Relaxed structures: P63/mmc MoSe2(0001) on Pn-3m Cu2O(111)

3 cells of MoSe2(0001) on 1 of Cu2O(111), with [01-10] along [10-1]; the film is strained by +4.6% and +4.6% in the plane and −2.4% along its normal. The learned potential PET-MAD placed the film on the substrate, for up to three pairs of terminations. DFT then relaxed up to 6 Å on each side of the interface, with the rest of the substrate held and the rest of the film rigid, and the same atoms of each slab alone.

The strained slab of P63/mmc MoSe2(0001) alone (12 Mo and 24 Se atoms), relaxed in r2SCAN+rVV10:
36
Lattice="5.996 0 0 -2.998 5.1927 0 0 0 35.84" pbc="T T F"
Se 2.252 0.682 6.689
Se -0.746 2.413 6.689
Se 2.252 4.144 6.689
Mo 4.251 0.682 8.297
Mo 1.253 2.413 8.297
Mo -1.745 4.144 8.297
Se 2.253 0.682 9.907
Se -0.745 2.413 9.907
Se 2.252 4.144 9.907
Se 4.256 0.675 13.109
Se 1.258 2.406 13.109
Se -1.74 4.137 13.109
Mo 2.257 0.675 14.722
Mo -0.741 2.406 14.722
Mo 2.257 4.137 14.722
Se 4.255 0.675 16.335
Se 1.257 2.406 16.335
Se -1.741 4.137 16.335
Se 2.258 0.678 19.507
Se -0.74 2.409 19.507
Se 2.258 4.14 19.507
Mo 4.257 0.678 21.119
Mo 1.259 2.409 21.119
Mo -1.739 4.14 21.119
Se 2.258 0.676 22.732
Se -0.74 2.407 22.732
Se 2.258 4.138 22.732
Se 4.265 0.682 25.945
Se 1.267 2.413 25.945
Se -1.731 4.144 25.945
Mo 2.263 0.68 27.545
Mo -0.735 2.411 27.545
Mo 2.263 4.142 27.545
Se 4.263 0.681 29.15
Se 1.265 2.412 29.15
Se -1.733 4.143 29.15
